Relaxed structures: CuAu(101) on LiGaO2(100) (β-NaFeO2 structure)

The metal film is strained to fit the substrate, and the learned potential PET-MAD placed it. DFT then relaxed the substrate's upper half and the film's two nearest planes, with the rest of the film rigid.

The interface (40 Au, 40 Cu, 32 Ga, 32 Li and 64 O atoms), relaxed in r2SCAN+rVV10:
208
Lattice="0 -9.9726 0 12.6627 -4.9863 0 0 0 28.9396" pbc="T T F"
Li 10.322 -12.456 5.521
Li 7.045 -12.444 5.519
O 3.931 -9.331 5.5
O 10.262 -9.331 5.5
Li 0.714 -7.458 5.519
Li 3.991 -7.469 5.521
Li 7.045 -7.458 5.519
Li 10.322 -7.469 5.521
O 3.931 -4.344 5.5
O 10.262 -4.344 5.5
Li 0.714 -2.471 5.519
Li 3.991 -2.483 5.521
O 0.774 -9.304 5.578
O 7.106 -9.304 5.578
O 0.774 -4.318 5.578
O 7.106 -4.318 5.578
O 5.521 -11.774 6.207
O 11.852 -11.774 6.207
Ga 2.361 -9.922 6.17
Ga 8.692 -9.922 6.17
O 5.521 -6.788 6.207
O 11.852 -6.788 6.207
Ga 2.361 -4.935 6.17
Ga 8.692 -4.935 6.17
O 8.671 -11.774 6.326
Ga 5.511 -9.976 6.258
Ga 11.843 -9.976 6.258
O 2.339 -6.787 6.326
O 8.671 -6.787 6.326
Ga 5.511 -4.99 6.258
Ga 11.843 -4.99 6.258
O 2.339 -1.801 6.326
Li 11.875 -12.414 7.984
Li 5.544 -7.427 7.984
Li 11.875 -7.427 7.984
Li 5.544 -2.441 7.984
O 11.793 -14.381 8.069
Ga 8.693 -12.382 8.057
O 5.461 -9.395 8.069
O 11.793 -9.395 8.069
O 2.431 -9.294 8.064
O 8.763 -9.294 8.064
Ga 2.361 -7.396 8.057
Ga 8.693 -7.396 8.057
O 5.461 -4.408 8.069
O 2.431 -4.308 8.064
O 8.763 -4.308 8.064
Ga 2.361 -2.409 8.057
O 10.219 -11.794 8.901
O 3.888 -6.808 8.901
O 10.219 -6.808 8.901
O 3.888 -1.822 8.901
O 7.196 -11.886 9.004
Li 0.787 -9.923 8.96
Ga 3.964 -9.943 8.968
Li 7.118 -9.922 8.96
Ga 10.295 -9.943 8.968
O 0.865 -6.9 9.004
O 7.196 -6.9 9.004
Ga 3.964 -4.957 8.968
Ga 10.295 -4.957 8.968
Li 0.787 -4.936 8.96
Li 7.118 -4.936 8.96
O 0.865 -1.913 9.004
O 3.956 -9.377 10.714
O 10.293 -9.389 10.72
O 3.965 -4.397 10.721
O 10.289 -4.388 10.716
Ga 7.102 -12.418 10.769
Li 10.242 -12.406 10.789
O 0.698 -9.296 10.841
O 7.024 -9.292 10.83
Ga 0.773 -7.447 10.764
Li 3.923 -7.409 10.78
Ga 7.105 -7.436 10.766
Li 10.235 -7.412 10.758
O 0.696 -4.299 10.839
O 7.021 -4.299 10.847
Ga 0.79 -2.441 10.763
Li 3.909 -2.433 10.785
O 11.898 -6.765 11.501
O 5.565 -11.776 11.572
O 11.916 -11.798 11.613
Ga 11.817 -9.957 11.604
Ga 5.475 -9.929 11.617
O 5.588 -6.782 11.583
Ga 5.479 -4.936 11.649
Ga 11.806 -4.917 11.641
O 8.597 -11.872 11.729
Li 2.357 -9.918 11.68
Li 8.672 -9.908 11.676
O 2.261 -6.893 11.709
O 8.593 -6.899 11.729
Li 2.358 -4.925 11.67
Li 8.682 -4.933 11.664
O 2.26 -1.901 11.757
Li 11.827 -7.457 13.23
O 11.763 -14.307 13.397
O 5.424 -9.353 13.361
O 11.753 -9.415 13.369
O 5.426 -4.353 13.41
Ga 8.588 -12.419 13.505
Ga 2.361 -7.43 13.478
Li 5.577 -7.405 13.485
Ga 8.658 -7.399 13.518
O 2.443 -4.268 13.537
O 8.769 -4.296 13.529
Ga 2.271 -2.424 13.546
Li 5.487 -2.409 13.482
Li 11.901 -12.372 13.616
O 2.455 -9.289 13.561
O 8.749 -9.258 13.573
Li 7.046 -9.967 14.138
O 10.295 -6.758 14.136
Li 0.779 -4.986 14.124
Li 7.084 -4.966 14.149
Li 0.745 -9.967 14.168
O 3.935 -6.748 14.151
O 7.077 -11.828 14.329
O 0.673 -1.903 14.307
O 3.833 -1.761 14.347
O 10.092 -11.747 14.399
Ga 4.003 -9.851 14.444
Ga 10.281 -9.882 14.396
O 7.176 -6.835 14.432
Ga 3.962 -4.915 14.414
Ga 10.296 -4.902 14.412
O 0.963 -6.824 14.501
Cu 11.985 -7.335 15.666
Cu 7.032 -6.985 16.331
Cu 1.731 -6.828 16.316
Cu 9.423 -11.836 16.433
Cu 4.172 -1.901 16.41
Au 6.827 -11.865 16.579
Au 5.495 -9.363 16.627
Cu 5.522 -4.352 16.603
Cu 2.984 -9.355 16.674
Cu 8.032 -9.416 16.717
Au 4.358 -6.827 16.743
Au 3.001 -4.341 16.745
Cu 10.629 -4.198 16.685
Au 0.48 -9.261 16.843
Au 10.578 -9.282 16.784
Au 9.671 -6.678 16.821
Au 8.105 -4.357 16.771
Cu 0.444 -4.309 16.793
Au 1.605 -1.831 16.817
Au 11.931 -11.745 16.888
Au 2.523 -7.929 18.825
Au 7.568 -7.925 18.793
Au 6.363 -5.454 18.837
Au 5.052 -2.945 18.81
Cu 7.566 -12.894 18.933
Au 10.107 -12.916 18.906
Au 3.849 -10.451 18.915
Cu 6.386 -10.492 18.864
Au 8.915 -10.443 18.915
Au 12.631 -7.912 18.935
Au 1.328 -5.461 18.903
Au 11.423 -5.44 18.912
Cu 1.303 -10.451 19.014
Cu 11.436 -10.414 19.039
Cu 5.052 -7.991 18.981
Cu 10.086 -7.97 19.039
Cu 3.841 -5.506 18.994
Cu 8.871 -5.501 19.029
Cu 2.514 -2.979 18.991
Cu 12.635 -12.963 19.067
Cu 11.255 -13.949 21.172
Cu 4.924 -11.456 21.172
Au 7.457 -11.456 21.172
Cu 9.989 -11.456 21.172
Au 12.522 -11.456 21.172
Au 1.125 -8.963 21.172
Cu 3.658 -8.962 21.172
Au 6.19 -8.963 21.172
Cu 8.723 -8.963 21.172
Au 11.255 -8.963 21.172
Cu 2.391 -6.469 21.172
Au 4.924 -6.469 21.172
Cu 7.457 -6.469 21.172
Au 9.989 -6.469 21.172
Cu 12.522 -6.469 21.172
Cu 1.125 -3.976 21.172
Au 3.658 -3.976 21.172
Cu 6.19 -3.976 21.172
Au 8.723 -3.976 21.172
Au 2.392 -1.483 21.172
Cu 8.495 -12.437 23.388
Au 11.027 -12.437 23.388
Cu 2.163 -9.943 23.388
Au 4.696 -9.944 23.388
Cu 7.228 -9.943 23.388
Au 9.761 -9.943 23.388
Cu 12.293 -9.943 23.388
Cu 0.897 -7.45 23.388
Au 3.429 -7.45 23.388
Cu 5.962 -7.45 23.388
Au 8.495 -7.45 23.388
Cu 11.027 -7.45 23.388
Au 2.163 -4.957 23.388
Cu 4.696 -4.957 23.388
Au 7.228 -4.957 23.388
Cu 9.761 -4.957 23.388
Au 12.293 -4.957 23.388
Au 0.897 -2.464 23.388
Cu 3.429 -2.464 23.388
Au 5.962 -2.464 23.388

The strained film alone (40 Au and 40 Cu atoms), relaxed in r2SCAN+rVV10:
80
Lattice="0 -9.9726 0 12.6627 -4.9863 0 0 0 28.9396" pbc="T T F"
Au 6.71 -11.82 16.646
Au 11.791 -11.805 16.637
Au 0.388 -9.321 16.636
Au 5.451 -9.323 16.646
Au 10.517 -9.31 16.639
Au 4.201 -6.826 16.64
Au 9.266 -6.819 16.627
Au 2.923 -4.339 16.636
Au 7.988 -4.333 16.632
Au 1.655 -1.852 16.609
Cu 2.903 -9.377 16.724
Cu 7.966 -9.402 16.727
Cu 6.727 -6.889 16.741
Cu 0.375 -4.39 16.734
Cu 5.438 -4.381 16.733
Cu 10.501 -4.374 16.729
Cu 4.163 -1.896 16.74
Cu 9.234 -11.851 16.753
Cu 1.653 -6.902 16.757
Cu 11.775 -6.88 16.767
Cu 7.754 -12.88 18.9
Cu 1.422 -10.391 18.886
Cu 6.488 -10.377 18.902
Cu 11.556 -10.372 18.895
Cu 0.158 -7.882 18.901
Cu 5.222 -7.889 18.904
Au 7.759 -7.895 18.945
Cu 10.287 -7.88 18.9
Cu 3.955 -5.393 18.897
Cu 9.017 -5.396 18.895
Cu 2.688 -2.895 18.89
Au 10.289 -12.878 18.96
Au 3.956 -10.387 18.954
Au 9.025 -10.387 18.963
Au 2.689 -7.898 18.952
Au 1.427 -5.397 18.967
Au 6.487 -5.404 18.953
Au 11.554 -5.39 18.968
Au 0.159 -2.903 18.959
Au 5.223 -2.91 18.96
Cu 11.255 -13.949 21.172
Cu 4.924 -11.456 21.172
Au 7.457 -11.456 21.172
Cu 9.989 -11.456 21.172
Au 12.522 -11.456 21.172
Au 1.125 -8.963 21.172
Cu 3.658 -8.962 21.172
Au 6.19 -8.963 21.172
Cu 8.723 -8.963 21.172
Au 11.255 -8.963 21.172
Cu 2.391 -6.469 21.172
Au 4.924 -6.469 21.172
Cu 7.457 -6.469 21.172
Au 9.989 -6.469 21.172
Cu 12.522 -6.469 21.172
Cu 1.125 -3.976 21.172
Au 3.658 -3.976 21.172
Cu 6.19 -3.976 21.172
Au 8.723 -3.976 21.172
Au 2.392 -1.483 21.172
Cu 8.495 -12.437 23.388
Au 11.027 -12.437 23.388
Cu 2.163 -9.943 23.388
Au 4.696 -9.944 23.388
Cu 7.228 -9.943 23.388
Au 9.761 -9.943 23.388
Cu 12.293 -9.943 23.388
Cu 0.897 -7.45 23.388
Au 3.429 -7.45 23.388
Cu 5.962 -7.45 23.388
Au 8.495 -7.45 23.388
Cu 11.027 -7.45 23.388
Au 2.163 -4.957 23.388
Cu 4.696 -4.957 23.388
Au 7.228 -4.957 23.388
Cu 9.761 -4.957 23.388
Au 12.293 -4.957 23.388
Au 0.897 -2.464 23.388
Cu 3.429 -2.464 23.388
Au 5.962 -2.464 23.388

The substrate's slab alone (32 Ga, 32 Li and 64 O atoms), relaxed in r2SCAN+rVV10:
128
Lattice="0 -9.9726 0 12.6627 -4.9863 0 0 0 28.9396" pbc="T T F"
Li 10.322 -12.456 5.521
Li 7.045 -12.444 5.519
O 3.931 -9.331 5.5
O 10.262 -9.331 5.5
Li 0.714 -7.458 5.519
Li 3.991 -7.469 5.521
Li 7.045 -7.458 5.519
Li 10.322 -7.469 5.521
O 3.931 -4.344 5.5
O 10.262 -4.344 5.5
Li 0.714 -2.471 5.519
Li 3.991 -2.483 5.521
O 0.774 -9.304 5.578
O 7.106 -9.304 5.578
O 0.774 -4.318 5.578
O 7.106 -4.318 5.578
O 5.521 -11.774 6.207
O 11.852 -11.774 6.207
Ga 2.361 -9.922 6.17
Ga 8.692 -9.922 6.17
O 5.521 -6.788 6.207
O 11.852 -6.788 6.207
Ga 2.361 -4.935 6.17
Ga 8.692 -4.935 6.17
O 8.671 -11.774 6.326
Ga 5.511 -9.976 6.258
Ga 11.843 -9.976 6.258
O 2.339 -6.787 6.326
O 8.671 -6.787 6.326
Ga 5.511 -4.99 6.258
Ga 11.843 -4.99 6.258
O 2.339 -1.801 6.326
Li 11.875 -12.414 7.984
Li 5.544 -7.427 7.984
Li 11.875 -7.427 7.984
Li 5.544 -2.441 7.984
O 11.793 -14.381 8.069
Ga 8.693 -12.382 8.057
O 5.461 -9.395 8.069
O 11.793 -9.395 8.069
O 2.431 -9.294 8.064
O 8.763 -9.294 8.064
Ga 2.361 -7.396 8.057
Ga 8.693 -7.396 8.057
O 5.461 -4.408 8.069
O 2.431 -4.308 8.064
O 8.763 -4.308 8.064
Ga 2.361 -2.409 8.057
O 10.219 -11.794 8.901
O 3.888 -6.808 8.901
O 10.219 -6.808 8.901
O 3.888 -1.822 8.901
O 7.196 -11.886 9.004
Li 0.787 -9.923 8.96
Ga 3.964 -9.943 8.968
Li 7.118 -9.922 8.96
Ga 10.295 -9.943 8.968
O 0.865 -6.9 9.004
O 7.196 -6.9 9.004
Ga 3.964 -4.957 8.968
Ga 10.295 -4.957 8.968
Li 0.787 -4.936 8.96
Li 7.118 -4.936 8.96
O 0.865 -1.913 9.004
O 3.97 -9.399 10.733
O 10.301 -9.399 10.733
O 3.97 -4.413 10.733
O 10.301 -4.413 10.733
Ga 7.127 -12.408 10.773
Li 10.246 -12.41 10.79
O 0.715 -9.284 10.805
O 7.046 -9.284 10.805
Ga 0.796 -7.422 10.773
Li 3.915 -7.424 10.79
Ga 7.127 -7.422 10.773
Li 10.246 -7.424 10.79
O 0.715 -4.297 10.805
O 7.046 -4.297 10.805
Ga 0.796 -2.435 10.773
Li 3.915 -2.437 10.79
O 5.575 -11.782 11.55
O 11.906 -11.782 11.55
O 5.575 -6.796 11.55
O 11.906 -6.796 11.55
Li 2.308 -9.931 11.617
Ga 5.529 -9.941 11.582
Li 8.639 -9.931 11.617
Ga 11.861 -9.941 11.582
Ga 5.529 -4.955 11.582
Ga 11.861 -4.955 11.582
Li 2.308 -4.944 11.617
Li 8.639 -4.944 11.617
O 8.618 -11.894 11.725
O 2.287 -6.907 11.725
O 8.618 -6.907 11.725
O 2.287 -1.921 11.725
O 11.74 -14.364 13.366
O 5.409 -9.377 13.366
O 11.74 -9.377 13.366
O 5.409 -4.391 13.366
Ga 8.504 -12.399 13.555
Li 11.849 -12.423 13.55
O 2.334 -9.289 13.566
O 8.665 -9.289 13.566
Ga 2.173 -7.413 13.555
Li 5.517 -7.436 13.55
Ga 8.504 -7.413 13.555
Li 11.849 -7.437 13.55
O 2.334 -4.303 13.566
O 8.665 -4.303 13.566
Li 5.517 -2.45 13.55
Ga 2.173 -2.426 13.555
Ga 3.875 -10.082 13.963
Ga 10.206 -10.082 13.963
Ga 3.875 -5.095 13.963
Ga 10.206 -5.095 13.963
O 10.146 -11.821 14.248
O 3.815 -6.835 14.248
O 10.146 -6.835 14.248
O 3.815 -1.848 14.248
O 7.041 -11.832 14.342
Li 0.685 -10.024 14.289
Li 7.016 -10.024 14.289
O 0.709 -6.846 14.342
O 7.041 -6.846 14.342
Li 0.685 -5.038 14.289
Li 7.016 -5.038 14.289
O 0.709 -1.859 14.342

The strained film alone (40 Au and 40 Cu atoms), relaxed in r2SCAN+rVV10:
80
Lattice="0 -9.9726 0 12.6627 -4.9863 0 0 0 28.9396" pbc="T T F"
Au 7.314 -11.312 16.505
Au 12.379 -11.312 16.505
Au 0.983 -8.819 16.505
Au 6.048 -8.819 16.505
Au 11.113 -8.819 16.505
Au 4.782 -6.326 16.505
Au 9.847 -6.326 16.505
Au 3.515 -3.833 16.505
Au 8.581 -3.833 16.505
Au 2.249 -1.34 16.505
Cu 11.098 -13.86 16.599
Cu 4.767 -11.367 16.599
Cu 9.832 -11.367 16.599
Cu 3.501 -8.874 16.599
Cu 8.566 -8.874 16.599
Cu 2.234 -6.381 16.599
Cu 7.299 -6.381 16.599
Cu 12.364 -6.381 16.599
Cu 0.968 -3.887 16.599
Cu 6.033 -3.887 16.599
Cu 8.341 -12.375 18.759
Au 10.876 -12.388 18.824
Cu 2.01 -9.882 18.759
Au 4.544 -9.895 18.824
Cu 7.075 -9.882 18.759
Au 9.609 -9.895 18.824
Cu 12.14 -9.882 18.759
Cu 0.744 -7.389 18.759
Au 3.278 -7.402 18.824
Cu 5.809 -7.389 18.759
Au 8.343 -7.402 18.824
Cu 10.874 -7.389 18.759
Au 2.012 -4.909 18.824
Cu 4.543 -4.895 18.759
Au 7.077 -4.909 18.824
Cu 9.608 -4.895 18.759
Au 12.142 -4.909 18.824
Au 0.745 -2.416 18.824
Cu 3.276 -2.402 18.759
Au 5.81 -2.416 18.824
Au 9.239 -13.486 21.036
Cu 11.771 -13.486 21.036
Au 2.907 -10.993 21.036
Cu 5.44 -10.993 21.036
Au 7.972 -10.993 21.036
Cu 10.505 -10.993 21.036
Au 1.641 -8.5 21.036
Cu 4.174 -8.5 21.036
Au 6.706 -8.5 21.036
Cu 9.239 -8.5 21.036
Au 11.771 -8.5 21.036
Au 0.375 -6.006 21.036
Cu 2.907 -6.006 21.036
Au 5.44 -6.006 21.036
Cu 7.972 -6.006 21.036
Au 10.505 -6.006 21.036
Cu 1.641 -3.513 21.036
Au 4.174 -3.513 21.036
Cu 6.706 -3.513 21.036
Cu 0.375 -1.02 21.036
Au 6.478 -11.974 23.252
Cu 9.01 -11.974 23.252
Au 11.543 -11.974 23.252
Au 0.146 -9.481 23.252
Cu 2.679 -9.48 23.252
Au 5.212 -9.481 23.252
Cu 7.744 -9.48 23.252
Au 10.277 -9.481 23.252
Cu 1.413 -6.987 23.252
Au 3.945 -6.987 23.252
Cu 6.478 -6.987 23.252
Au 9.01 -6.987 23.252
Cu 11.543 -6.987 23.252
Cu 0.146 -4.494 23.252
Au 2.679 -4.494 23.252
Cu 5.212 -4.494 23.252
Au 7.744 -4.494 23.252
Cu 10.277 -4.494 23.252
Au 1.413 -2.001 23.252
Cu 3.945 -2.001 23.252
